Relaxed point defects in K2Sn3O7 (Pnma)

Each is one defect in a periodic cell, named by the atoms that it adds and removes. Nearby atoms may have rearranged, and its site needn't be the most stable one. Unless it was free, the lattice is the bulk crystal's, which may come from another functional.

One interstitial H atom (HK24O84Sn36, charge +1), relaxed in r2SCAN:
145
Lattice="0 9.4521 0 0 0 12.7065 16.8715 0 0" pbc="T T T"
O 7.558 0.788 0.686
K 5.13 2.36 0.704
O 7.555 3.927 0.693
K 5.132 5.512 0.73
O 7.555 7.101 0.693
K 5.13 8.664 0.704
O 15.264 0.788 0.886
O 15.262 3.94 0.887
O 15.263 7.089 0.887
K 1.117 0.789 1.342
K 1.109 3.937 1.332
K 1.11 7.093 1.332
Sn 8.755 2.36 1.427
O 12.666 2.364 1.408
Sn 8.742 5.514 1.431
O 12.664 5.515 1.409
Sn 8.755 8.668 1.427
O 12.667 8.665 1.407
O 10.1 0.788 1.688
O 10.09 3.937 1.701
O 10.09 7.092 1.701
Sn 14.773 2.364 2.099
Sn 14.773 5.514 2.102
Sn 14.773 8.664 2.099
O 3.032 2.359 2.513
O 2.99 5.514 2.505
O 3.032 8.669 2.513
Sn 11.955 0.788 2.649
Sn 11.952 3.939 2.651
Sn 11.952 7.09 2.651
O 5.475 3.966 3.02
O 5.476 7.062 3.019
O 5.533 0.788 3.083
O 16.543 2.364 3.073
O 16.542 5.515 3.076
O 16.543 8.666 3.073
O 13.945 0.788 3.292
O 8.098 2.318 3.312
O 13.943 3.938 3.293
O 8.075 5.514 3.292
O 13.943 7.09 3.293
O 8.099 8.711 3.311
Sn 3.5 0.788 3.715
Sn 3.482 3.947 3.704
Sn 3.482 7.081 3.704
O 11.446 2.361 3.848
O 11.448 5.514 3.849
O 11.446 8.667 3.848
Sn 6.305 2.433 4.154
Sn 6.306 8.596 4.153
Sn 6.315 5.514 4.255
O 1.678 0.788 4.696
O 1.677 3.933 4.699
O 1.677 7.096 4.699
Sn 0.298 2.363 4.938
O 4.278 2.353 4.945
Sn 0.305 5.514 4.939
O 4.238 5.514 4.941
Sn 0.298 8.665 4.938
O 4.279 8.676 4.945
K 9.604 0.789 5.041
K 9.573 3.944 5.014
K 9.573 7.085 5.014
O 6.807 3.918 5.45
O 6.807 7.11 5.449
O 6.734 0.788 5.557
K 13.592 2.363 5.596
K 13.594 5.512 5.597
K 13.592 8.66 5.596
O 15.991 0.788 5.68
O 15.998 3.94 5.683
O 15.998 7.088 5.684
H 5.955 0.787 6.144
O 0.863 2.36 7.023
O 0.874 5.514 7.022
O 0.863 8.668 7.023
K 3.268 3.945 7.118
K 3.267 7.087 7.118
K 3.129 0.789 7.15
O 10.052 2.363 7.248
O 10.05 5.513 7.245
O 10.052 8.664 7.248
K 7.334 5.513 7.693
O 12.641 0.788 7.762
Sn 16.538 0.788 7.776
K 7.398 2.422 7.792
O 12.642 3.939 7.763
Sn 16.559 3.94 7.778
O 12.641 7.088 7.763
Sn 16.559 7.088 7.778
K 7.398 8.605 7.792
O 15.198 2.367 8.02
O 15.205 5.514 8.023
O 15.198 8.66 8.02
Sn 10.56 0.788 8.464
Sn 10.558 3.942 8.462
Sn 10.558 7.085 8.462
O 5.424 0.788 8.771
O 5.439 3.946 8.834
O 5.439 7.082 8.834
Sn 13.368 2.364 9.005
Sn 13.372 5.514 9.005
Sn 13.368 8.663 9.005
O 8.792 0.788 9.437
O 2.938 2.363 9.398
O 8.797 3.953 9.447
O 2.944 5.514 9.406
O 8.796 7.075 9.447
O 2.938 8.665 9.398
O 0.347 0.787 9.626
O 0.348 3.936 9.634
O 0.348 7.09 9.634
O 11.377 2.364 9.653
O 11.381 5.514 9.653
O 11.377 8.664 9.653
Sn 4.934 2.362 10.014
Sn 4.935 5.514 10.048
Sn 4.934 8.665 10.014
O 13.87 0.788 10.199
O 13.869 3.938 10.203
O 13.869 7.089 10.203
Sn 2.109 0.788 10.598
Sn 2.114 3.939 10.601
Sn 2.114 7.089 10.601
O 6.772 2.359 11.009
O 6.767 5.514 11.045
O 6.772 8.668 11.009
O 4.235 0.788 11.253
Sn 8.13 0.788 11.294
O 4.218 3.931 11.277
Sn 8.126 3.939 11.299
O 4.218 7.097 11.277
Sn 8.126 7.089 11.299
K 15.76 2.362 11.362
K 15.759 5.513 11.362
K 15.76 8.664 11.362
O 1.64 2.36 11.821
O 1.635 5.514 11.821
O 1.64 8.668 11.821
K 11.728 0.79 11.949
O 9.306 2.363 12.049
K 11.723 3.942 11.951
K 11.723 7.09 11.95
O 9.306 8.665 12.049
O 9.301 5.514 12.062

One interstitial H atom (HK24O84Sn36, charge -1), loosely relaxed in r2SCAN:
145
Lattice="0 9.4521 0 0 0 12.7065 16.8715 0 0" pbc="T T T"
O 7.569 0.787 0.656
O 7.567 3.943 0.661
O 7.567 7.084 0.661
K 5.168 2.417 0.753
K 5.105 5.513 0.798
K 5.166 8.611 0.755
O 15.239 0.788 0.875
O 15.241 3.941 0.876
O 15.241 7.086 0.876
K 1.091 0.788 1.31
K 1.099 3.977 1.334
K 1.1 7.051 1.336
Sn 8.74 2.363 1.421
O 12.666 2.363 1.395
Sn 8.75 5.514 1.413
O 12.664 5.514 1.396
Sn 8.739 8.664 1.421
O 12.666 8.665 1.396
H 3.627 0.809 1.504
O 10.113 3.937 1.646
O 10.113 7.091 1.646
O 10.108 0.788 1.658
Sn 14.766 2.365 2.096
Sn 14.764 5.513 2.1
Sn 14.766 8.664 2.096
Sn 11.942 0.789 2.638
O 2.797 2.568 2.604
Sn 11.941 3.937 2.636
O 3.011 5.512 2.577
Sn 11.94 7.09 2.636
O 2.804 8.458 2.602
O 5.615 0.787 3.053
O 16.514 2.379 3.076
O 5.517 3.96 3.082
O 16.511 5.515 3.096
O 5.517 7.067 3.083
O 16.514 8.651 3.076
Sn 3.516 0.788 3.329
O 13.93 0.788 3.286
O 8.109 2.378 3.283
O 13.926 3.94 3.287
O 8.125 5.514 3.277
O 13.926 7.087 3.287
O 8.109 8.65 3.283
O 11.449 2.363 3.839
Sn 3.515 3.962 3.784
O 11.443 5.514 3.834
Sn 3.514 7.063 3.785
O 11.449 8.665 3.838
Sn 6.326 2.355 4.269
Sn 6.356 5.513 4.26
Sn 6.326 8.672 4.27
O 1.709 0.787 4.606
O 1.672 3.977 4.797
O 1.67 7.051 4.795
O 4.26 2.32 4.874
Sn 0.373 2.359 4.912
Sn 0.372 8.669 4.913
O 4.26 8.707 4.874
K 9.552 0.788 4.993
K 9.558 3.936 5
Sn 0.295 5.513 4.96
O 4.266 5.512 5.03
K 9.558 7.092 5
O 6.867 0.788 5.494
O 6.856 3.937 5.477
O 6.856 7.089 5.477
K 13.635 2.358 5.577
K 13.595 5.512 5.585
K 13.635 8.667 5.577
O 16.036 0.788 5.672
O 15.992 3.92 5.69
O 15.992 7.106 5.69
K 3.342 0.789 6.957
O 0.883 2.36 7.034
O 0.883 8.667 7.034
K 3.264 3.926 7.131
O 0.85 5.514 7.062
K 3.264 7.103 7.13
O 10.049 2.363 7.226
O 10.051 5.513 7.226
O 10.049 8.664 7.226
O 12.635 0.787 7.749
K 7.317 2.364 7.694
O 12.635 3.936 7.75
K 7.309 5.513 7.691
O 12.635 7.091 7.75
K 7.317 8.662 7.694
Sn 16.579 0.788 7.762
Sn 16.552 3.931 7.768
Sn 16.552 7.096 7.769
O 15.196 2.353 8.023
O 15.185 5.513 8.02
O 15.196 8.673 8.023
Sn 10.538 0.788 8.438
Sn 10.537 3.938 8.439
Sn 10.537 7.089 8.439
O 5.425 0.787 8.836
O 5.426 3.944 8.854
O 5.426 7.084 8.853
Sn 13.361 2.361 8.992
Sn 13.36 5.514 8.993
Sn 13.361 8.666 8.992
O 8.78 0.788 9.422
O 2.929 2.366 9.401
O 8.778 3.94 9.42
O 2.929 5.514 9.404
O 8.778 7.087 9.42
O 2.929 8.662 9.4
O 0.331 0.787 9.633
O 11.367 2.363 9.634
O 0.323 3.937 9.633
O 11.367 5.514 9.634
O 0.324 7.089 9.634
O 11.367 8.664 9.633
Sn 4.922 2.363 10.04
Sn 4.921 8.664 10.042
Sn 4.919 5.515 10.059
O 13.844 0.788 10.2
O 13.849 3.937 10.196
O 13.849 7.09 10.196
Sn 2.105 0.787 10.6
Sn 2.097 3.938 10.595
Sn 2.097 7.091 10.596
O 6.767 2.363 11.018
O 6.764 5.513 11.03
O 6.767 8.663 11.018
O 4.209 0.788 11.26
Sn 8.12 0.787 11.281
O 4.199 3.939 11.289
Sn 8.119 3.939 11.28
O 4.199 7.088 11.29
Sn 8.119 7.088 11.28
K 15.749 2.361 11.353
K 15.748 5.513 11.355
K 15.749 8.665 11.353
O 1.598 2.367 11.801
O 1.61 5.514 11.807
O 1.598 8.66 11.803
K 11.701 0.789 11.939
K 11.705 3.939 11.938
K 11.705 7.092 11.938
O 9.307 2.365 12.028
O 9.311 5.514 12.023
O 9.308 8.662 12.028

One interstitial H atom (HK24O84Sn36, atomic moments summing to 0.6 μB), loosely relaxed in r2SCAN:
145
Lattice="0 9.4521 0 0 0 12.7065 16.8715 0 0" pbc="T T T"
H 3.326 0.804 0.243
O 7.57 0.788 0.674
O 7.57 3.939 0.675
O 7.569 7.088 0.675
K 5.218 2.389 0.795
K 5.148 5.513 0.77
K 5.21 8.64 0.792
O 15.251 0.788 0.885
O 15.262 3.938 0.886
O 15.262 7.09 0.886
K 1.132 3.935 1.348
K 1.132 7.093 1.348
K 1.081 0.788 1.38
Sn 8.756 2.363 1.425
O 12.67 2.364 1.403
Sn 8.753 5.514 1.425
O 12.672 5.514 1.403
Sn 8.755 8.665 1.424
O 12.67 8.664 1.404
O 10.111 0.788 1.671
O 10.11 3.939 1.671
O 10.11 7.089 1.671
Sn 14.765 2.365 2.1
Sn 14.771 5.514 2.1
Sn 14.765 8.663 2.1
O 3.007 2.372 2.533
O 3.017 5.513 2.525
O 3.006 8.655 2.534
Sn 11.949 0.789 2.646
Sn 11.949 3.939 2.644
Sn 11.949 7.088 2.645
O 5.508 0.788 3.075
O 16.526 2.369 3.079
O 5.507 3.942 3.079
O 16.536 5.515 3.074
O 5.507 7.086 3.079
O 16.526 8.66 3.079
O 13.938 0.788 3.293
O 8.093 2.364 3.282
O 13.938 3.94 3.292
O 8.098 5.514 3.284
O 13.938 7.087 3.293
O 8.094 8.664 3.282
Sn 3.515 0.788 3.71
Sn 3.514 3.94 3.725
Sn 3.514 7.087 3.725
O 11.449 2.364 3.843
O 11.448 5.514 3.843
O 11.449 8.664 3.842
Sn 6.333 2.363 4.271
Sn 6.338 5.514 4.269
Sn 6.333 8.664 4.271
O 1.67 0.788 4.685
O 1.671 3.94 4.696
O 1.671 7.088 4.696
Sn 0.315 2.364 4.936
Sn 0.311 5.514 4.935
Sn 0.314 8.664 4.936
K 9.559 0.788 5.006
O 4.239 2.361 4.963
K 9.559 3.938 5.008
O 4.236 5.514 4.966
K 9.559 7.09 5.008
O 4.239 8.666 4.963
O 6.832 0.787 5.482
O 6.831 3.938 5.481
O 6.832 7.089 5.481
K 13.598 2.361 5.589
K 13.594 5.511 5.592
K 13.598 8.662 5.589
O 15.998 0.787 5.681
O 15.997 3.938 5.683
O 15.997 7.089 5.683
O 0.869 2.362 7.026
O 0.868 5.514 7.026
O 0.87 8.665 7.025
K 3.281 0.79 7.115
K 3.269 3.941 7.123
K 3.269 7.09 7.123
O 10.046 2.362 7.237
O 10.047 5.514 7.238
O 10.046 8.665 7.237
K 7.32 2.363 7.707
K 7.317 5.513 7.707
K 7.32 8.663 7.707
O 12.635 0.787 7.752
Sn 16.552 0.787 7.767
O 12.636 3.938 7.755
Sn 16.554 3.938 7.771
O 12.636 7.089 7.755
Sn 16.554 7.089 7.771
O 15.196 2.363 8.017
O 15.196 5.514 8.019
O 15.195 8.663 8.018
Sn 10.54 0.787 8.451
Sn 10.539 3.938 8.451
Sn 10.539 7.09 8.451
O 5.425 0.787 8.87
O 5.423 3.94 8.867
O 5.424 7.086 8.867
Sn 13.359 2.36 8.995
Sn 13.36 5.514 8.996
Sn 13.359 8.667 8.995
O 8.777 0.787 9.43
O 2.934 2.359 9.42
O 8.777 3.938 9.43
O 2.933 5.513 9.419
O 8.777 7.088 9.43
O 2.935 8.668 9.42
O 0.327 0.786 9.627
O 11.369 2.363 9.643
O 0.336 3.939 9.629
O 11.369 5.514 9.643
O 0.336 7.087 9.629
O 11.369 8.664 9.643
Sn 4.928 2.366 10.063
Sn 4.925 5.513 10.069
Sn 4.928 8.66 10.062
O 13.857 0.788 10.196
O 13.857 3.937 10.194
O 13.857 7.09 10.194
Sn 2.086 0.787 10.604
Sn 2.099 3.936 10.607
Sn 2.099 7.091 10.607
O 6.767 2.364 11.041
O 6.766 5.513 11.043
O 6.767 8.662 11.041
O 4.214 0.787 11.301
Sn 8.126 0.787 11.289
O 4.202 3.936 11.305
Sn 8.128 3.938 11.29
O 4.202 7.09 11.305
Sn 8.127 7.089 11.29
K 15.743 2.363 11.359
K 15.75 5.513 11.359
K 15.743 8.663 11.359
O 1.587 2.365 11.81
O 1.614 5.513 11.821
O 1.589 8.662 11.811
K 11.715 0.79 11.945
K 11.714 3.941 11.945
K 11.714 7.091 11.946
O 9.31 2.363 12.039
O 9.31 5.514 12.039
O 9.31 8.665 12.039
